Relaxed structures from a DFT study of interstitial As in Al7BN8 (Cm)

They can include metastable forms and reference structures, such as a clean host or a free molecule. Learned potentials proposed many of the starting structures, and made any amorphous part.

A periodic cell (Al42AsB6N48, charge -3), relaxed in r2SCAN:
97
Lattice="9.7657 0 0.0055 4.8829 -9.1373 0.0027 -0.0177 0 -10.5579" pbc="T T T"
Al 4.86 -9.114 -10.541
N 7.996 -9.07 -10.518
Al 9.871 -9.092 -10.517
Al 4.966 -6.069 -10.523
Al 9.726 -6.07 -10.549
N 12.856 -6.062 -10.537
N 7.857 -3.012 -10.454
Al 9.716 -3.031 -10.422
Al 4.928 -3.007 -10.324
N 5.466 -7.615 -9.633
Al 7.35 -7.58 -9.631
N 10.358 -7.551 -9.618
Al 12.232 -7.564 -9.626
N 5.54 -4.604 -9.607
Al 7.367 -4.55 -9.576
N 10.256 -4.596 -9.572
Al 12.177 -4.58 -9.587
Al 7.373 -1.474 -9.581
N 10.284 -1.46 -9.579
Al 2.448 -1.407 -9.558
N 5.547 -1.422 -9.593
N 3.376 -3.014 -9.303
Al 4.899 -7.583 -7.85
Al 4.816 -4.558 -7.892
Al 4.826 -1.496 -7.873
N 7.88 -7.61 -7.827
Al 9.774 -7.632 -7.833
N 12.757 -7.571 -7.806
N 2.922 -4.923 -7.753
Al 9.814 -4.578 -7.79
Al 9.809 -1.496 -7.8
N 7.904 -4.415 -7.742
N 7.904 -1.646 -7.75
N 2.928 -1.139 -7.743
Al 2.549 -3.016 -7.269
N 5.699 -3.038 -7.069
N 5.622 -9.078 -6.994
B 12.18 -6.16 -6.989
N 5.484 -6.062 -6.992
Al 7.326 -6.056 -6.957
N 10.52 -6.136 -6.974
B 7.318 -3.038 -7.02
N 10.442 -3.032 -7.017
B 7.286 -9.087 -6.95
N 5.473 -0.005 -6.946
Al 7.314 -0.023 -6.944
N 7.759 -9.088 -5.476
N 3.185 -3.047 -5.527
N 12.701 -6.175 -5.444
N 7.89 -3.046 -5.4
Al 4.838 -6.087 -5.274
Al 5.024 -3.048 -5.333
Al 9.781 -3.038 -5.291
Al 5.018 -9.12 -5.235
N 12.892 -9.134 -5.229
N 7.972 -6.112 -5.225
Al 9.838 -6.14 -5.239
Al 4.749 -0.051 -5.205
Al 2.48 -4.529 -4.615
N 5.526 -4.576 -4.41
Al 7.375 -4.588 -4.392
N 10.341 -4.568 -4.383
N 5.557 -1.552 -4.407
Al 7.384 -1.504 -4.388
N 10.329 -7.668 -4.323
Al 12.213 -7.662 -4.34
N 5.462 -7.568 -4.322
Al 7.361 -7.639 -4.304
Al 2.524 -1.695 -4.318
N 10.356 -1.546 -4.336
N 3.402 -0.713 -3.015
N 3.218 -4.878 -2.872
B 2.744 -3.512 -2.776
Al 4.93 -7.601 -2.557
Al 9.73 -7.644 -2.564
Al 5.072 -4.583 -2.619
Al 9.71 -4.593 -2.609
Al 5.016 -1.405 -2.623
Al 9.716 -1.449 -2.593
N 12.788 -7.774 -2.494
N 7.797 -4.625 -2.519
N 7.82 -1.357 -2.51
N 7.845 -7.301 -2.441
N 5.524 -9.125 -1.71
N 10.633 -9.072 -1.679
B 12.204 -9.087 -1.698
Al 7.38 -9.031 -1.705
N 5.679 -6.078 -1.701
B 7.302 -6.05 -1.702
N 10.392 -6.069 -1.731
Al 12.238 -6.143 -1.711
Al 7.315 -2.991 -1.655
N 10.054 -3.013 -1.706
N 5.376 -3 -1.644
As 2.15 -2.903 -1.045
N 12.771 -9.098 -0.102
N 7.862 -6.041 -0.109

A periodic cell (Al42AsB6N48, charge -3, atomic moments summing to 1.1 μB), relaxed in r2SCAN:
97
Lattice="9.7657 0 0.0055 4.8829 -9.1373 0.0027 -0.0177 0 -10.5579" pbc="T T T"
Al 9.727 -6.07 -10.55
Al 4.852 -9.115 -10.543
N 7.992 -9.083 -10.521
Al 9.87 -9.103 -10.521
Al 4.966 -6.063 -10.525
N 12.849 -6.053 -10.548
N 7.876 -3.015 -10.423
Al 9.73 -3.036 -10.435
Al 4.93 -3.012 -10.327
N 5.461 -7.614 -9.634
Al 7.348 -7.584 -9.642
N 10.353 -7.555 -9.62
Al 12.228 -7.566 -9.636
N 5.534 -4.605 -9.588
N 10.294 -4.588 -9.587
Al 12.197 -4.589 -9.566
Al 7.36 -4.549 -9.57
Al 7.365 -1.479 -9.575
N 10.301 -1.466 -9.591
N 5.54 -1.425 -9.576
Al 2.45 -1.412 -9.55
N 3.343 -3.014 -9.365
Al 4.899 -7.58 -7.853
Al 4.837 -4.566 -7.871
Al 4.841 -1.484 -7.857
N 7.877 -7.626 -7.83
Al 9.778 -7.628 -7.836
N 12.756 -7.557 -7.814
Al 9.817 -4.571 -7.802
Al 9.807 -1.497 -7.81
N 2.94 -4.902 -7.732
N 7.905 -4.418 -7.736
N 7.901 -1.643 -7.743
N 2.939 -1.156 -7.73
Al 2.544 -3.018 -7.231
N 5.621 -9.079 -7.001
B 7.295 -9.068 -6.976
B 12.191 -6.157 -6.987
N 5.491 -6.072 -6.982
Al 7.331 -6.064 -6.952
N 10.52 -6.126 -6.98
N 5.676 -3.036 -7.04
B 7.318 -3.036 -6.997
N 10.44 -3.029 -7.016
N 10.36 -9.129 -6.937
Al 7.317 -0.013 -6.948
N 7.768 -9.056 -5.505
N 12.702 -6.189 -5.458
N 3.124 -3.038 -5.426
N 7.895 -3.044 -5.396
Al 4.841 -6.086 -5.261
Al 4.992 -3.047 -5.293
Al 9.789 -3.035 -5.286
Al 4.996 -9.108 -5.242
N 12.883 -9.133 -5.232
N 7.974 -6.111 -5.221
Al 9.835 -6.131 -5.242
Al 4.766 -0.034 -5.194
Al 2.458 -4.591 -4.585
N 5.529 -4.575 -4.411
Al 7.371 -4.587 -4.386
N 10.344 -4.564 -4.372
Al 2.515 -1.521 -4.429
N 5.55 -1.546 -4.406
Al 7.373 -1.502 -4.383
N 10.328 -7.652 -4.32
Al 12.209 -7.663 -4.333
N 5.461 -7.57 -4.32
Al 7.363 -7.631 -4.284
N 10.371 -1.533 -4.342
N 3.402 -0.653 -3.071
N 3.235 -5.01 -2.914
B 3.005 -3.573 -2.687
Al 9.713 -7.671 -2.561
Al 4.915 -7.583 -2.555
Al 5.059 -4.557 -2.612
Al 9.701 -4.611 -2.605
Al 4.966 -1.468 -2.623
Al 9.708 -1.437 -2.598
N 12.773 -7.804 -2.491
N 7.797 -4.645 -2.521
N 7.819 -1.35 -2.521
N 7.835 -7.303 -2.424
N 5.504 -9.108 -1.713
Al 7.36 -9.054 -1.712
N 10.612 -9.104 -1.687
B 12.187 -9.112 -1.719
Al 12.215 -6.178 -1.724
N 5.679 -6.068 -1.695
N 10.376 -6.086 -1.729
B 7.295 -6.047 -1.705
N 9.957 -3.02 -1.723
N 5.469 -3.001 -1.602
Al 7.373 -2.994 -1.643
As 2.116 -2.797 -1.233
N 12.762 -9.107 -0.093
N 7.864 -6.037 -0.094

A periodic cell (Al105AsB15N120, charge -3), relaxed in r2SCAN:
241
Lattice="9.7746 -9.1373 5.2844 -9.7746 -9.1373 -5.2844 4.8652 -9.1373 -10.5552" pbc="T T T"
Al 0.034 -16.766 -13.16
Al -4.835 -16.73 -13.16
N -1.871 -16.808 -13.089
N -1.934 -19.487 -12.955
N 0.787 -21.324 -12.343
N 0.618 -18.288 -12.308
N -4.245 -15.211 -12.306
Al -2.401 -15.195 -12.282
N 0.789 -15.236 -12.316
B -2.467 -18.256 -12.231
N 2.954 -21.325 -10.723
N 2.947 -15.226 -10.71
N -1.846 -12.191 -10.727
N 3.105 -24.37 -10.577
Al 0.087 -21.328 -10.596
Al -0.043 -18.277 -10.593
N 3.114 -18.272 -10.586
N -1.944 -18.238 -10.633
Al -4.905 -15.204 -10.589
N -1.755 -15.236 -10.557
Al 0.113 -15.242 -10.56
Al 0.038 -12.188 -10.585
N 3.001 -12.189 -10.47
Al 4.863 -12.197 -10.436
N 5.478 -25.904 -9.653
Al 2.458 -22.88 -9.703
N 5.479 -22.808 -9.664
N 0.577 -19.784 -9.689
Al 2.46 -19.766 -9.717
N 5.488 -19.818 -9.667
N 0.598 -16.788 -9.67
Al 2.476 -16.785 -9.687
N 5.48 -16.733 -9.654
N -4.183 -13.729 -9.709
Al -2.329 -13.719 -9.691
N -4.313 -16.701 -9.639
Al -2.421 -16.696 -9.643
N 5.387 -13.772 -9.574
N 0.575 -13.703 -9.633
Al 2.453 -13.704 -9.614
N 0.579 -10.672 -9.64
Al 2.453 -10.672 -9.623
N 5.412 -10.61 -9.58
B -7.023 -12.731 -8.015
N 3.016 -22.984 -7.887
Al 4.932 -22.846 -7.892
Al 0.05 -19.821 -7.907
Al 4.934 -19.793 -7.887
N 3.02 -19.685 -7.917
N 3.018 -16.858 -7.867
Al 4.929 -16.79 -7.861
Al 0.066 -16.75 -7.892
Al 9.804 -16.738 -7.875
Al -4.645 -13.766 -7.923
Al 0.045 -13.723 -7.853
Al 0.054 -10.658 -7.861
Al -4.742 -10.56 -7.939
N 3.022 -7.508 -7.853
N 7.934 -22.698 -7.819
N 7.93 -19.932 -7.821
N 7.897 -16.696 -7.81
N -1.848 -16.626 -7.815
N -1.876 -13.815 -7.808
Al 4.917 -13.732 -7.806
N 2.999 -13.591 -7.764
N 3.007 -10.793 -7.779
Al 4.922 -10.656 -7.815
N -1.849 -10.558 -7.812
N 7.829 -14.016 -7.694
Al 2.493 -21.309 -7.106
N 5.741 -21.326 -7.082
B 7.365 -21.323 -7.057
N 0.777 -18.29 -7.077
Al 7.4 -12.189 -7.117
N 0.645 -21.328 -7.034
N 10.465 -21.32 -7.019
B 2.438 -18.282 -7.039
N 5.508 -18.303 -6.988
Al 7.35 -18.307 -6.983
N 10.558 -18.262 -7.029
N -4.015 -15.274 -7.009
B -2.412 -15.279 -6.985
Al 2.489 -15.264 -6.972
N 5.648 -15.281 -6.98
B 7.299 -15.253 -6.96
N 0.647 -15.244 -7.012
N 10.386 -15.213 -7.026
N -4.349 -12.168 -6.98
Al -2.44 -12.166 -6.985
N 0.806 -12.192 -7.021
B 2.435 -12.203 -6.993
N 5.536 -12.19 -7.011
N -3.98 -9.104 -6.992
B -2.418 -9.091 -6.982
N 0.656 -9.137 -7.018
Al 2.493 -9.135 -6.995
N 5.651 -9.098 -6.985
N 2.915 -18.314 -5.578
N 3.227 -21.34 -5.463
N 2.968 -6.121 -5.533
N 12.722 -18.281 -5.414
N -1.855 -15.261 -5.42
N 7.83 -15.28 -5.354
N 2.971 -12.201 -5.402
N -1.846 -9.113 -5.409
Al 5.078 -21.333 -5.328
Al 0.172 -18.302 -5.291
N 8.018 -18.277 -5.268
Al 9.88 -18.267 -5.275
Al 14.624 -18.278 -5.274
Al 0.035 -15.269 -5.281
Al 9.726 -15.236 -5.309
N -1.751 -12.183 -5.277
Al 0.124 -12.192 -5.272
Al 4.88 -12.199 -5.293
N 7.987 -12.194 -5.321
Al -4.741 -9.127 -5.269
Al 0.027 -9.128 -5.293
N 3.111 -9.136 -5.259
Al 0.106 -6.111 -5.314
Al 4.787 -18.356 -5.243
N 3.097 -15.287 -5.233
Al 4.97 -15.281 -5.237
N -6.622 -9.113 -5.236
Al 4.985 -9.122 -5.246
Al -4.805 -12.171 -5.117
Al 2.491 -4.531 -4.579
N 0.607 -19.848 -4.371
N 5.608 -19.832 -4.422
Al 7.441 -19.795 -4.4
Al -2.38 -16.798 -4.39
N 0.631 -16.767 -4.357
N 5.446 -16.829 -4.35
Al 7.328 -16.825 -4.357
N 10.376 -16.723 -4.386
Al 12.249 -16.723 -4.404
N -4.162 -13.752 -4.377
Al 2.491 -13.769 -4.367
Al -2.332 -13.704 -4.385
N 0.604 -13.741 -4.37
N 5.475 -13.703 -4.376
Al 7.358 -13.686 -4.41
N 10.351 -13.731 -4.397
Al -2.33 -10.662 -4.38
N 5.478 -10.688 -4.375
Al 7.364 -10.705 -4.405
N -4.156 -10.604 -4.366
N 0.615 -10.641 -4.374
Al 2.496 -10.641 -4.377
Al -7.274 -7.615 -4.369
N -4.266 -7.568 -4.376
Al -2.393 -7.58 -4.391
N 0.625 -7.626 -4.374
Al 2.501 -7.623 -4.385
N 0.589 -4.576 -4.422
Al 2.525 -19.992 -4.313
Al 2.533 -16.859 -4.325
Al -7.302 -10.576 -4.257
N -6.347 -12.165 -4.115
N 3.408 -18.991 -3.048
N 3.285 -4.94 -2.872
Al -4.898 -10.671 -2.653
N -1.853 -16.858 -2.551
Al 4.867 -16.805 -2.58
Al 9.837 -16.771 -2.615
Al 0.076 -16.748 -2.586
Al 0.069 -13.683 -2.587
Al 4.941 -13.734 -2.598
Al 9.824 -13.701 -2.616
N 7.904 -13.582 -2.551
N 7.908 -10.805 -2.552
Al 0.076 -10.665 -2.591
Al 4.956 -10.659 -2.595
Al 0.069 -7.599 -2.599
Al 4.946 -7.633 -2.577
N -1.846 -7.498 -2.555
N -1.911 -4.746 -2.571
Al -4.787 -4.551 -2.607
Al -0.018 -4.614 -2.646
N 7.935 -16.883 -2.534
N 3.034 -13.778 -2.536
N -1.832 -13.572 -2.54
N -1.823 -10.784 -2.539
N 3.042 -10.54 -2.537
N 3.03 -7.809 -2.516
N 2.976 -16.463 -2.444
B 12.225 -15.261 -1.776
N 10.573 -15.24 -1.784
B -2.443 -12.19 -1.762
N 5.699 -12.195 -1.76
B 7.328 -12.197 -1.753
N 0.821 -9.133 -1.76
B 2.466 -9.136 -1.753
B -2.459 -6.087 -1.763
N 0.219 -3.023 -1.753
N 0.648 -18.269 -1.721
Al 2.508 -18.195 -1.705
N 5.521 -15.253 -1.747
Al -2.412 -15.215 -1.746
N 0.792 -15.199 -1.744
B 2.447 -15.2 -1.736
Al 7.359 -15.242 -1.741
N 0.662 -12.171 -1.732
Al 2.499 -12.168 -1.717
Al -2.408 -9.146 -1.75
N 5.552 -9.149 -1.733
Al 7.397 -9.15 -1.726
Al 2.512 -6.167 -1.7
N 0.666 -6.074 -1.738
Al -2.305 -3.04 -1.712
As 2.145 -2.905 -1.051
N 2.974 -15.192 -0.1
N 7.857 -12.188 -0.142
N 2.984 -9.132 -0.135
Al 0.118 -15.22 0.002
Al 4.867 -15.23 -0.025
N 8.007 -15.235 -0.018
Al -0.01 -12.177 -0.023
N 3.132 -12.17 0.007
Al 5.003 -12.185 -0.004
Al 9.759 -12.188 -0.022
Al 0.126 -9.136 -0.005
Al 4.877 -9.138 -0.017
N 8.04 -9.148 -0.006
Al -0.02 -6.091 -0.01
N 3.142 -6.068 0.029
Al 5.027 -6.095 0.018
Al 2.496 -13.658 0.904
N 5.488 -13.729 0.887
Al 7.358 -13.749 0.871
Al 2.501 -10.68 0.898
N 5.488 -10.639 0.889
Al 7.362 -10.623 0.875
N 5.507 -7.655 0.902
Al 2.497 -7.58 0.915
Al 2.439 -4.585 0.987
Al 4.866 -4.56 2.623
Al 4.983 -10.675 2.682
Al 9.738 -10.579 2.653
N 7.846 -10.466 2.72
B 7.309 -9.136 3.518

A periodic cell (Al105AsB15N120, charge -1), relaxed in r2SCAN:
241
Lattice="9.7746 -9.1373 5.2844 -9.7746 -9.1373 -5.2844 4.8652 -9.1373 -10.5552" pbc="T T T"
Al 0.061 -22.86 -13.124
Al 0.062 -19.78 -13.122
N -1.835 -19.675 -13.081
N -1.845 -16.873 -13.084
Al -4.85 -16.768 -13.133
Al 0.06 -16.763 -13.149
N 0.811 -21.32 -12.285
B -2.429 -18.259 -12.263
N 0.65 -18.264 -12.267
N -4.231 -15.235 -12.282
Al -2.394 -15.232 -12.27
N 0.802 -15.23 -12.323
N 2.968 -15.257 -10.827
N 3.189 -12.183 -10.766
N 2.968 -21.321 -10.669
N -1.89 -18.271 -10.661
N -1.898 -12.182 -10.693
Al -4.888 -15.221 -10.564
Al 0.121 -15.229 -10.554
Al 0.002 -12.179 -10.584
Al 4.858 -9.173 -10.556
N 3.123 -24.382 -10.525
Al 0.14 -21.32 -10.52
Al 4.864 -21.321 -10.533
Al 0.005 -18.264 -10.545
N 3.126 -18.265 -10.531
N -1.754 -15.229 -10.544
Al 2.498 -13.704 -9.822
Al 2.494 -10.643 -9.834
Al -2.395 -16.715 -9.653
Al -2.375 -13.732 -9.654
N 5.591 -13.719 -9.705
N 0.597 -10.679 -9.657
N 5.602 -10.652 -9.711
N 5.467 -25.938 -9.627
Al 2.495 -22.885 -9.634
N 5.484 -22.825 -9.632
N 0.62 -19.765 -9.633
Al 2.495 -19.758 -9.637
N 5.484 -19.815 -9.633
N 0.627 -16.757 -9.636
N -4.279 -16.728 -9.646
Al 2.512 -16.748 -9.646
N 5.47 -16.703 -9.63
N -4.252 -13.727 -9.646
N 0.604 -13.677 -9.649
N 3.305 -9.927 -8.274
N 3.271 -14.279 -8.19
As 3.075 -12.135 -8.065
Al 0.061 -19.808 -7.863
Al 4.954 -19.787 -7.85
Al 0.074 -16.741 -7.863
Al -4.798 -13.689 -7.872
Al 0.087 -13.728 -7.852
Al 5.059 -13.729 -7.925
Al -4.797 -10.672 -7.871
Al 0.092 -10.634 -7.858
Al 5.04 -10.633 -7.938
N 3.042 -22.917 -7.798
Al 4.953 -22.855 -7.85
N 7.917 -22.72 -7.802
N 7.917 -19.921 -7.804
N 3.042 -19.7 -7.799
N 3.025 -17.023 -7.777
Al 4.94 -16.747 -7.849
N -1.843 -16.614 -7.812
N 7.928 -16.628 -7.802
N -1.825 -13.82 -7.801
N 7.936 -13.83 -7.798
N -6.705 -10.779 -7.818
N -1.823 -10.542 -7.801
N 3.016 -7.296 -7.758
N 0.651 -21.315 -7.002
Al 2.494 -21.311 -6.978
N 5.714 -21.32 -7.015
B 7.339 -21.32 -6.999
N 10.422 -21.319 -7.029
N 0.811 -18.285 -7.025
B 2.47 -18.311 -7.029
N 5.546 -18.272 -6.997
Al 7.384 -18.272 -6.987
N 10.569 -18.27 -7.048
Al 2.507 -15.392 -6.999
N -4.05 -15.221 -7.027
B -2.424 -15.22 -7.005
N 0.668 -15.232 -6.979
N 5.763 -15.247 -6.996
B 7.349 -15.245 -6.98
N 10.422 -15.238 -6.984
B -7.286 -12.182 -7.027
N -4.199 -12.181 -7.009
Al -2.365 -12.18 -6.971
Al 7.427 -12.182 -6.956
N -4.048 -9.141 -7.026
B -2.422 -9.14 -7.004
N 0.67 -9.13 -6.981
N 5.768 -9.125 -6.994
Al 2.507 -8.94 -7.005
N 5.616 -12.186 -6.928
N 0.658 -12.186 -6.761
B 2.104 -12.166 -6.412
N 12.736 -18.242 -5.577
N 2.993 -18.287 -5.388
N -1.906 -15.218 -5.412
N 7.885 -15.23 -5.379
N -6.718 -12.184 -5.439
N -1.904 -9.144 -5.409
N 2.99 -6.065 -5.377
N 3.148 -21.315 -5.256
Al 5.025 -21.318 -5.257
Al 0.136 -18.278 -5.271
Al 4.89 -18.279 -5.279
N 8.018 -18.269 -5.261
Al 9.894 -18.266 -5.277
Al -0.012 -15.238 -5.269
N 3.121 -15.22 -5.253
Al 5.013 -15.222 -5.266
Al 9.784 -15.239 -5.259
Al -4.846 -12.182 -5.289
Al 4.87 -12.183 -5.263
N -6.609 -9.124 -5.275
Al -4.747 -9.129 -5.27
Al -0.01 -9.127 -5.271
N 3.121 -9.142 -5.259
Al 5.015 -9.143 -5.268
Al 0.136 -6.081 -5.269
N -1.848 -12.182 -5.197
N 8.051 -12.181 -5.226
Al -0.029 -12.184 -5.055
N 2.871 -12.184 -5.141
N 0.626 -19.822 -4.378
Al 2.505 -19.829 -4.367
N 5.523 -19.772 -4.361
Al 7.403 -19.767 -4.37
Al -2.387 -16.778 -4.397
N 5.496 -16.773 -4.36
Al 7.38 -16.784 -4.369
N 0.625 -16.731 -4.365
Al 2.506 -16.74 -4.362
N 10.404 -16.745 -4.35
N -4.283 -13.693 -4.351
Al 7.374 -13.671 -4.37
N -4.282 -10.671 -4.35
Al 7.375 -10.692 -4.369
Al -7.202 -10.643 -4.4
Al -7.287 -7.668 -4.361
N -4.259 -7.588 -4.371
Al -2.384 -7.584 -4.392
N 0.625 -7.632 -4.366
Al 2.507 -7.619 -4.364
N 0.623 -4.536 -4.377
Al 2.503 -4.525 -4.364
Al 12.297 -16.776 -4.345
N 0.563 -13.759 -4.289
Al -2.421 -13.698 -4.335
N 5.48 -13.681 -4.346
N 10.393 -13.735 -4.348
Al -2.42 -10.665 -4.336
N 5.48 -10.684 -4.346
N 0.565 -10.606 -4.292
Al 2.442 -10.55 -4.253
Al 2.44 -13.811 -4.25
N -1.838 -16.841 -2.582
Al 0.076 -16.77 -2.586
Al 9.85 -16.753 -2.578
Al 4.962 -16.747 -2.582
Al 4.958 -13.725 -2.568
Al 9.834 -13.686 -2.578
Al 4.958 -10.639 -2.568
Al 0.078 -7.595 -2.588
Al 4.962 -7.616 -2.584
N -1.837 -7.518 -2.571
N -1.84 -4.714 -2.616
Al -4.807 -4.562 -2.606
Al 0.079 -4.572 -2.601
N 7.932 -16.884 -2.527
N 3.046 -16.629 -2.517
N 3.036 -13.855 -2.462
Al 0.047 -13.716 -2.514
N -1.857 -13.583 -2.496
N 7.913 -13.579 -2.528
N -1.855 -10.782 -2.498
N 7.915 -10.782 -2.528
Al 0.049 -10.649 -2.517
N 3.037 -10.51 -2.465
N 3.047 -7.735 -2.518
N 3.069 -4.444 -2.533
Al -2.373 -3.045 -1.854
B -2.41 -6.117 -1.773
N 0.877 -3.045 -1.783
N 0.668 -18.279 -1.731
Al 2.505 -18.283 -1.706
Al -2.381 -15.244 -1.694
N 0.825 -15.246 -1.712
B 2.459 -15.242 -1.683
N 5.549 -15.238 -1.716
Al 7.391 -15.235 -1.72
N 10.578 -15.204 -1.737
B 12.243 -15.172 -1.742
B -2.433 -12.185 -1.7
N 0.654 -12.182 -1.699
Al 2.495 -12.182 -1.683
N 5.696 -12.182 -1.741
B 7.337 -12.183 -1.73
Al -2.38 -9.124 -1.699
N 0.826 -9.118 -1.714
B 2.459 -9.123 -1.685
N 5.548 -9.125 -1.718
Al 7.39 -9.127 -1.722
N 0.67 -6.085 -1.736
Al 2.508 -6.08 -1.71
N 7.865 -12.183 -0.152
N 2.979 -15.245 -0.102
N 2.978 -9.121 -0.103
Al 0.128 -15.25 0.041
Al 4.879 -15.24 -0.002
N 8.032 -15.24 -0.004
N 3.132 -12.183 0.035
Al 5.008 -12.183 0.015
Al 9.771 -12.179 -0.004
Al 0.131 -9.118 0.038
Al 4.879 -9.126 -0.004
N 8.033 -9.123 -0.007
Al 0.004 -6.061 -0.011
N 3.162 -6.102 0.007
Al 5.025 -6.096 0.012
Al 0.182 -3.045 -0.023
Al 2.498 -13.681 0.919
N 5.498 -13.734 0.896
Al 7.382 -13.749 0.863
Al 2.499 -10.686 0.918
N 5.497 -10.631 0.893
Al 7.381 -10.616 0.859
Al 2.491 -7.561 0.92
N 5.512 -7.638 0.908
Al 2.569 -4.585 0.884
Al 4.967 -10.665 2.676
Al 9.854 -10.653 2.684
N 7.936 -10.52 2.66
Al 4.969 -7.6 2.686
B 7.364 -9.104 3.502
